Relaxed structures from a DFT study of interstitial H in amorphous InGaZnO4

They can include metastable forms and reference structures, such as a clean host or a free molecule. Learned potentials proposed many of the starting structures, and made any amorphous part.

A periodic cell (Ga24HIn24O96Zn24, charge +1), relaxed in HSE06:
169
Lattice="12.9342 0 0 0 12.9342 0 0 0 12.9342" pbc="T T T"
O 1.172 1.382 0.026
O 0.505 11.266 0.109
O 2.037 4.411 0.227
O 12.122 3.253 0.257
O 11.536 8.643 0.264
In 7.795 8.727 0.315
In 10.186 11.843 0.301
O 5.365 11.176 0.393
In 10.265 4.074 0.61
O 8.229 5.277 0.762
O 8.847 2.578 0.944
Zn 3.854 3.769 0.893
O 0.966 6.936 0.946
O 10.88 6.059 0.96
Zn 7.118 3.651 1.097
O 2.71 9.528 1.129
Zn 7.095 11.414 1.259
O 10.986 0.355 1.481
O 4.588 7.475 1.64
Ga 1.593 10.944 1.579
Zn 2.176 1.288 1.659
Zn 12.156 1.933 1.667
In 4.664 9.785 1.781
O 2.766 12.364 1.827
O 9.091 8.085 1.872
Ga 10.773 8.912 1.919
O 6.716 9.503 1.992
Zn 12.467 6.299 2.085
In 2.487 7.616 2.062
O 7.904 12.814 2.137
Ga 8.84 6.274 2.182
O 5.64 3.94 2.349
O 10.414 10.664 2.267
O 3.062 2.811 2.554
In 9.385 1.337 2.679
O 10.746 3.002 2.712
O 0.466 0.974 2.817
Zn 11.969 12.252 2.909
In 5.242 5.891 2.998
O 0.41 10.85 2.975
O 5.225 0.516 3.101
O 11.816 7.964 3.12
O 7.226 6.535 3.231
Zn 4.915 2.433 3.334
O 0.032 4.931 3.327
O 3.074 5.901 3.258
Ga 3.739 12.412 3.373
Zn 7.405 8.573 3.546
In 1.91 4.163 3.643
O 9.719 5.753 3.723
O 4.213 10.652 3.691
O 2.285 8.704 3.772
Ga 6.913 12.927 3.757
O 10.415 12.9 4.13
O 7.811 1.542 4.175
In 11.277 4.204 4.312
In 0.342 9.227 4.327
In 9.654 10.915 4.383
O 7.487 11.262 4.43
Ga 0.993 1.059 4.548
O 2.778 0.38 4.699
O 9.026 8.839 4.689
Zn 7.903 5.533 4.9
In 10.654 7.49 4.854
O 1.06 2.814 5.013
Zn 2.376 6.716 5.101
Ga 3.322 9.614 5.101
O 5.434 5.924 5.168
O 6.226 8.835 5.152
O 11.502 9.822 5.177
O 5.094 2.765 5.319
O 0.551 7.315 5.33
O 12.836 0.107 5.661
O 2.802 4.766 5.734
O 11.011 2.783 5.848
Ga 6.226 10.827 5.76
O 5.939 12.849 5.764
O 8.064 3.902 5.922
O 11.06 5.652 5.931
Ga 4.62 4.473 5.971
O 3.553 7.96 5.959
O 1.666 10.093 6.04
In 10.799 0.625 6.142
In 7.126 2.003 6.07
Ga 5.298 7.572 6.138
In 4.157 0.914 6.234
Zn 7.957 8.53 6.339
O 4.454 10.525 6.335
O 7.961 6.615 6.518
O 10.017 11.491 6.483
Zn 1.002 11.895 6.632
Ga 9.605 3.45 6.837
In 1.512 3.423 6.925
In 12.664 6.5 6.999
O 10.879 8.018 7.014
Ga 11.138 9.933 7.023
O 8.983 1.64 7.102
O 7.288 10.15 7.231
O 2.764 12.543 7.429
O 3.33 2.424 7.559
Zn 9.705 6.455 7.605
O 5.395 4.612 7.663
Ga 1.249 9.367 7.753
O 5.909 1.651 7.909
O 0.584 4.897 7.947
O 12.752 10.661 7.877
Ga 3.713 11.052 7.943
Zn 8.721 11.288 7.896
O 0.707 1.826 8.018
O 5.691 7.698 7.965
O 9.778 4.571 8.303
O 0.656 7.787 8.314
In 6.927 6.039 8.425
O 11.021 0.461 8.515
Ga 4.856 3.057 8.467
Zn 2.244 0.978 8.737
O 2.677 9.81 8.812
O 10.24 10.205 8.777
O 8.538 7.295 8.938
O 5.207 11.362 8.901
Zn 6.125 0.103 9.015
Zn 9.18 1.18 9.011
In 6.157 9.456 8.998
O 8.02 12.564 9.127
Ga 12.355 1.56 9.268
In 11.633 11.588 9.571
Zn 0.428 4.442 9.796
O 11.827 3.167 9.931
Ga 10.139 3.924 10.023
Zn 0.09 7.551 10.12
In 9.485 8.664 10.075
O 0.096 0.058 10.219
O 4.531 3.238 10.214
O 8.981 2.552 10.281
O 6.93 5.315 10.342
O 7.736 9.826 10.27
O 2.991 0.705 10.429
O 11.195 7.628 10.612
O 1.531 3.127 10.768
O 4.914 9.508 10.817
O 0.535 5.914 11.035
O 0.745 9.167 11.01
In 2.791 9.21 10.951
Ga 3.175 2.388 11.112
In 7.928 11.714 11.066
O 5.964 12.677 11.149
Zn 5.84 4.136 11.338
O 10.044 5.008 11.519
O 11.13 10.877 11.501
Zn 8.216 5.838 11.622
H 5.697 8.609 11.62
O 2.972 11.194 11.587
Ga 4.783 11.273 11.576
In 1.521 12.684 11.715
O 9.207 0.133 11.855
O 3.106 7.264 11.942
Zn 8.519 1.913 12.05
O 8.989 7.623 11.98
O 6.127 7.902 12.24
Ga 12.519 9.865 12.224
Zn 5.505 1.22 12.306
O 6.7 2.676 12.345
Ga 10.772 7.011 12.291
Ga 1.681 6.07 12.413
Ga 0.825 3.147 12.477
O 3.888 2.077 12.787
O 4.966 5.082 12.839
Ga 4.718 6.848 12.77
O 8.407 10.674 12.889

A periodic cell (Ga24HIn24O96Zn24, charge +1), relaxed in r2SCAN:
169
Lattice="12.9342 0 0 0 12.9342 0 0 0 12.9342" pbc="T T T"
O 1.11 1.39 0.04
O 0.461 11.295 0.118
O 12.023 3.232 0.186
O 1.99 4.372 0.245
O 11.589 8.609 0.24
In 7.718 8.67 0.224
In 10.182 11.825 0.278
O 5.331 11.357 0.436
In 10.193 4.115 0.64
O 8.853 2.496 0.933
Zn 3.814 3.757 0.927
O 10.95 6.068 0.915
O 1.012 6.957 0.912
O 8.288 5.165 0.951
O 2.693 9.568 1.091
Zn 7.15 3.584 1.17
Zn 7.109 11.43 1.255
O 10.982 0.346 1.464
O 4.661 7.525 1.541
Zn 2.158 1.318 1.647
Zn 12.134 1.938 1.619
Ga 1.57 10.973 1.575
In 4.642 9.871 1.752
O 2.747 12.394 1.817
O 9.045 8.091 1.851
Ga 10.743 8.879 1.86
O 6.692 9.528 1.925
Zn 12.498 6.345 2.04
In 2.557 7.634 2.003
O 10.415 10.648 2.238
O 7.905 12.813 2.17
Ga 8.807 6.297 2.253
O 5.644 3.944 2.365
O 3.059 2.809 2.574
In 9.394 1.34 2.692
O 10.751 3.023 2.711
O 0.437 0.989 2.8
Zn 11.961 12.26 2.886
In 5.266 5.925 2.966
O 0.416 10.885 2.999
O 5.211 0.542 3.115
O 11.797 7.974 3.101
O 3.118 5.93 3.235
O 0.048 4.988 3.3
O 7.214 6.596 3.304
Zn 4.916 2.452 3.352
Ga 3.708 12.452 3.375
Zn 7.383 8.639 3.505
In 1.909 4.194 3.631
O 4.188 10.689 3.691
Ga 6.901 0.015 3.779
O 9.705 5.781 3.789
O 2.296 8.685 3.757
O 10.414 12.904 4.125
O 7.801 1.578 4.203
In 11.315 4.226 4.31
In 0.328 9.224 4.297
In 9.644 10.917 4.358
O 7.458 11.267 4.438
Ga 0.947 1.08 4.537
O 2.74 0.409 4.709
O 9.001 8.857 4.662
Zn 7.91 5.589 4.949
In 10.652 7.502 4.883
O 0.977 2.849 4.989
Zn 2.35 6.764 5.057
O 6.194 8.855 5.141
Ga 3.301 9.645 5.093
O 5.448 5.945 5.205
O 11.475 9.77 5.2
O 5.069 2.781 5.335
O 0.521 7.335 5.331
O 12.807 0.119 5.667
O 2.762 4.793 5.705
O 10.973 2.799 5.845
Ga 6.203 10.854 5.788
O 5.939 12.882 5.792
O 11.088 5.648 5.948
Ga 4.578 4.495 5.955
O 3.508 7.992 5.989
O 1.642 10.118 6.019
In 7.092 2.029 6.108
O 7.973 4.006 6.079
Ga 5.255 7.607 6.143
In 10.765 0.64 6.159
In 4.127 0.923 6.258
Zn 7.925 8.598 6.294
O 4.425 10.565 6.336
O 9.988 11.503 6.479
O 8.088 6.705 6.576
Zn 0.996 11.919 6.625
Ga 9.596 3.497 6.849
In 1.466 3.432 6.909
In 12.661 6.514 7.027
Ga 11.123 9.949 7.037
O 8.955 1.69 7.133
O 10.828 8.018 7.106
O 7.242 10.146 7.262
O 2.741 12.559 7.453
O 3.279 2.448 7.573
O 5.321 4.62 7.669
Ga 1.26 9.389 7.746
Zn 9.733 6.505 7.777
O 12.744 10.679 7.878
Zn 8.671 11.305 7.889
O 5.864 1.675 7.958
O 0.656 1.826 8.005
O 0.569 4.898 7.978
O 5.719 7.649 7.966
Ga 3.711 11.072 7.971
In 6.939 5.922 8.24
O 9.791 4.602 8.332
O 0.703 7.794 8.309
O 10.97 0.498 8.547
Ga 4.79 3.071 8.508
Zn 2.193 0.999 8.756
O 2.685 9.815 8.822
O 10.216 10.229 8.759
O 5.203 11.349 8.943
Zn 9.139 1.23 9.046
Zn 6.077 0.119 9.056
In 6.096 9.39 9.109
O 7.991 12.606 9.107
Ga 12.328 1.58 9.287
O 8.445 7.02 9.293
In 11.619 11.609 9.577
Zn 0.432 4.448 9.816
O 11.799 3.182 9.982
H 7.663 3.963 10.056
Ga 10.148 3.982 10.07
O 7.066 4.763 10.139
Zn 0.156 7.548 10.12
In 9.547 8.686 10.061
O 0.089 0.08 10.222
O 7.779 9.822 10.21
O 8.839 2.682 10.264
O 4.464 3.307 10.252
O 3 0.711 10.418
O 11.231 7.518 10.483
O 1.491 3.089 10.761
O 4.93 9.495 10.936
O 0.762 9.18 11.001
In 2.822 9.204 10.997
In 7.93 11.712 11.037
Ga 3.151 2.383 11.146
O 0.568 5.91 11.052
O 5.97 12.692 11.144
Zn 8.112 6.195 11.253
Zn 5.774 4.05 11.488
O 9.909 5.104 11.507
O 11.107 10.819 11.474
O 2.967 11.215 11.612
Ga 4.79 11.274 11.583
In 1.519 12.696 11.725
O 9.272 0.146 11.76
O 3.174 7.243 11.929
O 9.145 7.77 11.965
Zn 8.495 1.876 12.055
O 6.543 7.276 12.121
Ga 10.817 6.947 12.215
Ga 12.534 9.858 12.225
Zn 5.459 1.113 12.436
O 6.665 2.589 12.415
Ga 1.751 6.05 12.413
Ga 0.753 3.152 12.462
Ga 4.865 6.859 12.664
O 3.848 2.038 12.829
O 4.854 5.045 12.832
O 8.367 10.677 12.864

A periodic cell (Ga24HIn24O96Zn24, charge +1), relaxed in HSE06:
169
Lattice="12.9342 0 0 0 12.9342 0 0 0 12.9342" pbc="T T T"
O 1.134 1.392 0.031
O 0.493 11.292 0.12
O 12.023 3.225 0.202
O 1.98 4.383 0.227
In 7.73 8.661 0.242
O 11.589 8.638 0.251
In 10.17 11.823 0.274
O 5.333 11.318 0.451
In 10.196 4.128 0.611
O 8.869 2.508 0.923
Zn 3.791 3.76 0.91
O 10.987 6.06 0.881
O 1.036 6.947 0.925
O 8.311 5.165 0.97
O 2.71 9.567 1.125
Zn 7.156 3.594 1.16
Zn 7.119 11.411 1.257
O 10.962 0.332 1.469
Zn 12.096 1.942 1.643
O 4.655 7.511 1.558
Ga 1.581 10.968 1.585
Zn 2.127 1.313 1.667
O 9.059 8.07 1.844
In 4.654 9.854 1.769
O 2.738 12.399 1.839
Ga 10.745 8.882 1.875
O 6.697 9.509 1.932
Zn 12.509 6.332 2.042
In 2.561 7.635 2.015
O 10.396 10.643 2.248
O 7.887 12.82 2.165
Ga 8.79 6.294 2.279
O 5.646 3.952 2.367
O 3.042 2.822 2.572
In 9.379 1.337 2.684
O 10.726 3.015 2.732
O 0.419 0.996 2.814
Zn 11.951 12.249 2.884
In 5.257 5.915 2.975
O 0.407 10.866 2.989
O 5.206 0.542 3.148
O 11.794 7.968 3.108
O 3.113 5.925 3.24
Zn 4.902 2.461 3.349
O 0.04 4.964 3.31
O 7.2 6.587 3.313
Ga 3.71 12.444 3.381
Zn 7.375 8.627 3.52
In 1.906 4.196 3.646
O 4.178 10.68 3.684
Ga 6.902 0.016 3.776
O 9.698 5.79 3.805
O 2.288 8.68 3.761
O 10.4 12.892 4.13
O 7.803 1.566 4.207
In 11.292 4.232 4.309
In 0.327 9.217 4.296
In 9.641 10.915 4.372
Ga 0.947 1.085 4.544
O 7.454 11.28 4.453
O 2.737 0.404 4.706
O 9.006 8.859 4.661
In 10.657 7.513 4.885
O 1.02 2.842 5.007
Zn 7.907 5.578 4.964
Zn 2.362 6.766 5.063
Ga 3.296 9.642 5.09
O 5.433 5.951 5.205
O 6.201 8.854 5.154
O 11.482 9.761 5.202
O 5.07 2.785 5.337
O 0.531 7.337 5.332
O 12.804 0.134 5.675
O 2.769 4.792 5.711
O 10.97 2.8 5.833
Ga 6.206 10.862 5.802
O 5.927 12.889 5.82
O 11.098 5.667 5.939
Ga 4.582 4.496 5.959
O 3.516 7.998 5.986
O 1.641 10.115 6.018
In 10.764 0.638 6.143
In 7.095 2.018 6.105
O 7.986 3.973 6.056
Ga 5.257 7.61 6.147
In 4.12 0.928 6.236
Zn 7.93 8.592 6.292
O 4.424 10.565 6.319
O 9.999 11.493 6.485
O 8.05 6.691 6.592
Zn 0.986 11.912 6.619
Ga 9.593 3.472 6.845
In 1.487 3.43 6.918
In 12.675 6.506 7.009
Ga 11.125 9.942 7.04
O 8.968 1.666 7.113
O 10.794 8.024 7.094
O 7.25 10.147 7.258
O 2.742 12.557 7.436
O 3.302 2.437 7.559
O 5.324 4.63 7.67
Zn 9.72 6.478 7.748
Ga 1.253 9.39 7.741
O 12.742 10.679 7.877
Ga 3.705 11.069 7.948
Zn 8.685 11.286 7.906
O 5.905 1.696 7.969
O 0.673 1.848 8.026
O 0.588 4.903 7.961
O 5.711 7.672 7.975
O 9.805 4.582 8.315
In 6.909 5.954 8.267
O 0.658 7.81 8.293
Ga 4.807 3.07 8.496
O 10.983 0.497 8.559
Zn 2.203 0.984 8.746
O 2.681 9.816 8.807
O 10.237 10.223 8.777
O 5.205 11.351 8.898
Zn 6.093 0.108 9.032
Zn 9.144 1.219 9.033
In 6.093 9.416 9.102
O 8 12.595 9.117
Ga 12.339 1.582 9.293
O 8.452 7.011 9.287
In 11.626 11.615 9.577
Zn 0.44 4.451 9.805
O 11.799 3.184 9.976
H 7.646 3.985 10.045
In 9.537 8.67 10.044
Ga 10.144 3.973 10.059
O 7.053 4.776 10.134
Zn 0.15 7.563 10.118
O 0.098 0.075 10.218
O 8.844 2.671 10.249
O 4.449 3.304 10.23
O 7.789 9.832 10.176
O 2.986 0.715 10.421
O 11.229 7.544 10.505
O 1.477 3.091 10.768
O 4.923 9.513 10.909
O 0.608 5.927 11.022
O 0.775 9.178 11.015
In 2.827 9.213 10.98
In 7.917 11.701 11.038
Ga 3.135 2.389 11.132
O 5.963 12.667 11.15
Zn 8.124 6.195 11.256
Zn 5.746 4.051 11.475
O 9.89 5.089 11.495
O 11.141 10.862 11.49
O 2.965 11.215 11.61
Ga 4.783 11.265 11.611
In 1.52 12.697 11.723
O 9.231 0.128 11.786
O 3.184 7.262 11.932
Zn 8.502 1.884 12.047
O 9.142 7.783 11.958
Ga 10.82 6.995 12.233
O 6.545 7.288 12.151
Ga 12.547 9.874 12.229
Zn 5.469 1.141 12.39
O 6.673 2.609 12.404
Ga 1.758 6.064 12.403
Ga 0.749 3.149 12.47
Ga 4.865 6.864 12.675
O 3.863 2.062 12.797
O 4.845 5.054 12.824
O 8.365 10.661 12.857

A periodic cell (Ga24HIn24O96Zn24, charge +1), relaxed in r2SCAN:
169
Lattice="12.9342 0 0 0 12.9342 0 0 0 12.9342" pbc="T T T"
O 1.133 1.386 0.035
O 0.465 11.295 0.113
O 12.059 3.232 0.201
O 1.997 4.378 0.24
O 11.581 8.613 0.239
In 7.72 8.722 0.206
In 10.198 11.848 0.28
O 5.334 11.34 0.425
In 10.232 4.095 0.639
O 8.246 5.228 0.814
O 8.839 2.54 0.943
Zn 3.809 3.76 0.927
O 0.988 6.95 0.917
O 10.898 6.077 0.952
O 2.686 9.567 1.089
Zn 7.136 3.594 1.16
Zn 7.099 11.443 1.258
O 10.989 0.368 1.472
Zn 12.16 1.94 1.633
O 4.634 7.538 1.567
Ga 1.572 10.977 1.572
Zn 2.169 1.314 1.651
O 9.046 8.12 1.837
In 4.639 9.866 1.753
O 2.757 12.393 1.816
Ga 10.746 8.902 1.86
O 6.693 9.54 1.929
In 2.529 7.639 2.01
Zn 12.481 6.343 2.056
Ga 8.833 6.312 2.18
O 10.429 10.669 2.237
O 7.909 12.825 2.159
O 5.665 3.947 2.376
O 3.07 2.812 2.571
In 9.396 1.345 2.694
O 10.756 3.026 2.697
O 0.454 0.99 2.807
Zn 11.964 12.261 2.896
In 5.261 5.931 2.96
O 0.422 10.89 2.997
O 5.217 0.542 3.111
O 11.8 7.986 3.095
O 3.108 5.927 3.232
O 7.229 6.579 3.242
O 0.045 4.974 3.296
Zn 4.928 2.453 3.353
Ga 3.715 12.449 3.376
Zn 7.393 8.624 3.492
In 1.914 4.193 3.636
O 9.712 5.77 3.723
O 4.196 10.689 3.692
Ga 6.906 0.012 3.773
O 2.298 8.695 3.759
O 10.421 12.912 4.128
O 7.807 1.572 4.191
In 11.306 4.224 4.305
In 0.334 9.232 4.304
In 9.652 10.923 4.363
O 7.47 11.269 4.434
Ga 0.962 1.082 4.547
O 2.752 0.409 4.71
O 9.006 8.859 4.656
Zn 7.906 5.569 4.895
In 10.643 7.501 4.851
O 1.001 2.85 4.996
Zn 2.365 6.759 5.064
O 6.206 8.854 5.131
Ga 3.314 9.643 5.095
O 5.454 5.945 5.18
O 11.485 9.811 5.182
O 5.082 2.78 5.337
O 0.53 7.321 5.311
O 12.819 0.121 5.672
O 2.788 4.795 5.72
O 10.991 2.797 5.842
Ga 6.217 10.844 5.784
O 5.95 12.879 5.786
O 11.061 5.651 5.933
O 8.011 3.975 5.997
Ga 4.609 4.498 5.961
O 3.529 7.987 5.978
O 1.653 10.114 6.023
In 7.106 2.024 6.097
Ga 5.279 7.6 6.139
In 10.775 0.639 6.164
In 4.14 0.921 6.259
Zn 7.935 8.58 6.299
O 4.439 10.563 6.337
O 8.046 6.677 6.508
O 9.993 11.508 6.485
Zn 1.006 11.915 6.626
Ga 9.601 3.494 6.833
In 1.485 3.442 6.916
In 12.657 6.521 7.008
O 10.867 8.024 7.048
Ga 11.13 9.951 7.027
O 8.964 1.689 7.131
O 7.255 10.137 7.262
O 2.755 12.556 7.451
O 3.297 2.452 7.573
O 5.386 4.617 7.67
Zn 9.729 6.505 7.678
Ga 1.262 9.39 7.752
O 12.749 10.681 7.876
Zn 8.685 11.292 7.898
O 5.878 1.667 7.955
O 0.668 1.833 8.005
O 0.551 4.901 7.966
O 5.705 7.652 7.971
Ga 3.724 11.066 7.971
O 9.765 4.605 8.317
In 6.967 5.968 8.297
O 0.705 7.791 8.302
O 10.974 0.498 8.546
Ga 4.815 3.072 8.496
Zn 2.201 0.996 8.748
O 2.688 9.818 8.822
O 10.222 10.207 8.764
O 5.214 11.342 8.949
Zn 6.091 0.11 9.049
Zn 9.143 1.241 9.046
O 8.492 7.135 9.103
In 6.119 9.384 9.112
O 8.007 12.604 9.108
Ga 12.335 1.579 9.28
In 11.617 11.602 9.573
Zn 0.421 4.451 9.808
O 11.795 3.183 9.966
H 7.677 4.049 10.128
Ga 10.145 3.995 10.053
Zn 0.151 7.551 10.111
In 9.517 8.645 10.067
O 0.095 0.077 10.213
O 4.47 3.326 10.235
O 8.837 2.696 10.264
O 7.113 4.863 10.251
O 7.772 9.822 10.262
O 3.012 0.715 10.41
O 11.238 7.544 10.514
O 1.497 3.095 10.749
O 4.928 9.485 10.93
O 0.56 5.911 11.048
O 0.762 9.182 10.997
In 2.822 9.207 10.993
In 7.946 11.728 11.043
Ga 3.159 2.389 11.126
O 5.978 12.693 11.142
Zn 5.747 4.066 11.488
O 9.967 5.071 11.537
O 11.113 10.842 11.483
O 2.976 11.218 11.603
Ga 4.8 11.267 11.571
In 1.526 12.693 11.715
O 9.276 0.173 11.772
Zn 8.07 6.002 11.752
O 3.157 7.248 11.941
O 9.112 7.707 11.974
Zn 8.494 1.898 12.054
Ga 10.818 6.955 12.226
O 6.518 7.297 12.198
Ga 12.531 9.861 12.219
Zn 5.463 1.123 12.413
O 6.664 2.607 12.402
Ga 1.735 6.054 12.414
Ga 0.778 3.146 12.456
Ga 4.835 6.877 12.695
O 3.861 2.058 12.81
O 4.857 5.059 12.856
O 8.384 10.708 12.875

A periodic cell (Ga24HIn24O96Zn24, charge +1), relaxed in HSE06:
169
Lattice="12.9342 0 0 0 12.9342 0 0 0 12.9342" pbc="T T T"
O 1.156 1.389 0.025
O 0.495 11.291 0.115
O 12.057 3.221 0.212
O 1.984 4.39 0.224
O 11.582 8.637 0.249
In 7.731 8.71 0.23
In 10.184 11.843 0.274
O 5.336 11.307 0.443
In 10.236 4.105 0.615
O 8.262 5.233 0.825
O 8.853 2.553 0.934
Zn 3.784 3.763 0.909
O 10.93 6.068 0.924
O 1.013 6.943 0.929
Zn 7.139 3.605 1.149
O 2.705 9.566 1.123
Zn 7.111 11.424 1.262
O 10.966 0.35 1.475
O 4.629 7.523 1.584
Ga 1.583 10.972 1.581
Zn 2.138 1.311 1.67
Zn 12.122 1.939 1.652
O 9.059 8.099 1.833
In 4.651 9.851 1.771
O 2.747 12.398 1.837
Ga 10.748 8.903 1.873
O 6.697 9.523 1.938
In 2.536 7.64 2.023
Zn 12.493 6.332 2.055
Ga 8.811 6.306 2.203
O 10.408 10.662 2.244
O 7.888 12.835 2.156
O 5.668 3.956 2.378
O 3.053 2.826 2.568
In 9.381 1.342 2.687
O 10.731 3.019 2.711
O 0.435 0.998 2.821
Zn 11.953 12.249 2.892
In 5.251 5.921 2.97
O 0.412 10.871 2.986
O 5.211 0.544 3.143
O 11.796 7.979 3.102
O 3.103 5.923 3.239
O 0.038 4.952 3.304
O 7.215 6.571 3.253
Zn 4.913 2.463 3.35
Ga 3.717 12.444 3.381
Zn 7.385 8.613 3.509
In 1.911 4.197 3.649
O 9.703 5.774 3.733
O 4.184 10.681 3.686
Ga 6.906 0.016 3.775
O 2.289 8.691 3.764
O 10.407 12.9 4.131
O 7.811 1.563 4.199
In 11.286 4.228 4.298
In 0.332 9.226 4.303
In 9.649 10.92 4.377
O 7.467 11.284 4.45
Ga 0.96 1.087 4.552
O 2.749 0.407 4.707
O 9.013 8.86 4.655
Zn 7.907 5.56 4.911
In 10.647 7.508 4.852
O 1.042 2.845 5.012
Zn 2.376 6.762 5.072
O 6.212 8.854 5.145
Ga 3.309 9.64 5.092
O 5.439 5.952 5.182
O 11.492 9.806 5.183
O 5.084 2.788 5.339
O 0.539 7.326 5.313
O 12.816 0.137 5.68
O 2.794 4.795 5.726
O 10.985 2.795 5.823
Ga 6.221 10.852 5.797
O 5.939 12.889 5.811
O 11.073 5.667 5.917
O 8.02 3.951 5.993
Ga 4.612 4.502 5.966
O 3.538 7.994 5.977
O 1.652 10.111 6.023
In 10.773 0.635 6.148
In 7.11 2.017 6.097
Ga 5.281 7.604 6.144
In 4.134 0.929 6.236
Zn 7.94 8.578 6.296
O 4.438 10.564 6.32
O 8.018 6.669 6.523
O 10.003 11.498 6.491
Zn 0.995 11.908 6.619
Ga 9.603 3.47 6.83
In 1.503 3.442 6.923
In 12.665 6.517 6.991
O 10.845 8.024 7.035
Ga 11.134 9.944 7.029
O 8.978 1.667 7.113
O 7.262 10.141 7.257
O 2.756 12.556 7.433
O 3.318 2.443 7.558
O 5.386 4.631 7.673
Zn 9.722 6.476 7.656
Ga 1.257 9.391 7.747
O 0.567 4.908 7.948
O 12.748 10.68 7.875
Ga 3.717 11.066 7.948
Zn 8.7 11.273 7.916
O 5.918 1.69 7.964
O 0.685 1.856 8.025
O 5.706 7.675 7.978
O 9.797 4.581 8.301
In 6.946 5.995 8.315
O 0.666 7.805 8.289
Ga 4.83 3.073 8.484
O 10.988 0.496 8.556
Zn 2.213 0.983 8.736
O 2.686 9.82 8.808
O 10.243 10.198 8.777
O 5.215 11.348 8.902
Zn 6.107 0.102 9.025
Zn 9.148 1.23 9.034
O 8.507 7.107 9.101
In 6.111 9.413 9.103
O 8.016 12.594 9.118
Ga 12.346 1.58 9.286
In 11.623 11.606 9.572
Zn 0.43 4.454 9.796
O 11.799 3.182 9.965
Ga 10.145 3.984 10.046
In 9.506 8.627 10.049
H 7.66 4.069 10.122
Zn 0.144 7.564 10.111
O 0.103 0.07 10.21
O 4.456 3.32 10.214
O 7.099 4.874 10.249
O 7.784 9.831 10.217
O 8.846 2.685 10.251
O 2.995 0.718 10.413
O 11.235 7.57 10.537
O 1.486 3.1 10.756
O 4.922 9.506 10.904
O 0.596 5.926 11.021
O 0.776 9.18 11.011
In 2.826 9.217 10.976
In 7.931 11.714 11.042
Ga 3.144 2.393 11.113
O 5.97 12.669 11.149
Zn 5.72 4.064 11.474
O 9.95 5.058 11.527
O 11.144 10.881 11.497
O 2.973 11.218 11.604
Ga 4.792 11.26 11.602
In 1.525 12.694 11.713
O 9.232 0.152 11.798
Zn 8.076 6.007 11.752
O 3.168 7.267 11.943
Zn 8.501 1.906 12.046
O 9.106 7.718 11.968
Ga 10.815 6.994 12.242
O 6.518 7.309 12.228
Ga 12.543 9.874 12.222
Zn 5.474 1.148 12.375
O 6.671 2.625 12.391
Ga 1.742 6.069 12.404
Ga 0.773 3.144 12.462
Ga 4.835 6.879 12.707
O 3.875 2.08 12.778
O 4.849 5.066 12.848
O 8.378 10.688 12.866
